Relaxed point defects in PbPt2O6 (P-31m)

Each is one defect in a periodic cell, named by the atoms that it adds and removes. Nearby atoms may have rearranged, and its site needn't be the most stable one. Unless it was free, the lattice is the bulk crystal's, which may come from another functional.

One Pt vacancy (O48Pb8Pt15, net moment 3.8 μB), relaxed in r2SCAN:
71
Lattice="10.526 0 0 -5.263 -9.1158 0 2.6315 -4.5579 -9.2104" pbc="T T T"
Pb 2.635 -13.668 -9.203
Pb 7.838 -13.639 -9.178
Pb -0.009 -9.176 -9.17
Pb 5.319 -9.099 -9.176
O -0.913 -10.832 -8.051
O 7.202 -9.05 -8.05
O 1.653 -12.031 -7.959
O 6.869 -12.029 -8.046
O 4.333 -10.749 -7.954
O 1.912 -9.116 -7.98
O 4.306 -7.462 -7.979
O 9.576 -7.498 -7.953
O 1.673 -6.218 -7.981
O 6.961 -6.223 -7.955
O 4.503 -4.548 -7.953
O 9.804 -4.534 -7.957
Pt -0.076 -12.115 -6.908
Pt 5.335 -12.113 -6.908
Pt 2.629 -10.639 -6.908
Pt 7.891 -7.683 -6.908
Pt 2.631 -7.597 -6.908
Pt 5.264 -6.077 -6.908
Pt 10.522 -6.077 -6.908
O 0.926 -10.747 -5.863
O 6.207 -7.5 -5.863
O 8.828 -6.227 -5.856
O 0.752 -4.547 -5.862
O 5.986 -4.534 -5.861
O 8.87 -2.916 -5.859
O 6.175 -10.826 -5.77
O 3.346 -9.116 -5.835
O 8.583 -9.049 -5.765
O 0.956 -7.46 -5.836
O 3.585 -6.213 -5.837
O 3.658 -2.912 -5.765
Pb 5.265 -9.182 -4.638
Pb -0.057 -9.093 -4.645
Pb 7.901 -4.558 -4.612
Pb 2.674 -4.518 -4.64
O -0.96 -10.758 -3.361
O 1.866 -9.126 -3.378
O 7.164 -9.105 -3.371
O 4.329 -7.499 -3.385
O -0.939 -7.448 -3.362
O 1.705 -6.183 -3.387
O 6.946 -6.216 -3.385
O 4.542 -4.573 -3.368
O 9.827 -4.549 -3.378
O 1.667 -2.891 -3.362
O 6.919 -2.913 -3.388
O 9.545 -1.672 -3.361
Pt -2.62 -7.59 -2.303
Pt 2.633 -7.605 -2.322
Pt 0.027 -6.062 -2.303
Pt 5.27 -6.095 -2.306
Pt -0.006 -3.033 -2.283
Pt 5.25 -3.046 -2.303
Pt 2.62 -1.505 -2.3
Pt 7.867 -1.535 -2.303
O -1.91 -9.108 -1.22
O 3.324 -9.129 -1.244
O 6.223 -7.475 -1.235
O 0.974 -7.447 -1.228
O -1.657 -6.205 -1.243
O 3.593 -6.227 -1.243
O 5.992 -4.568 -1.244
O 0.761 -4.548 -1.218
O 3.574 -2.895 -1.237
O 8.819 -2.937 -1.227
O 6.2 -1.667 -1.217
O 0.933 -1.617 -1.22
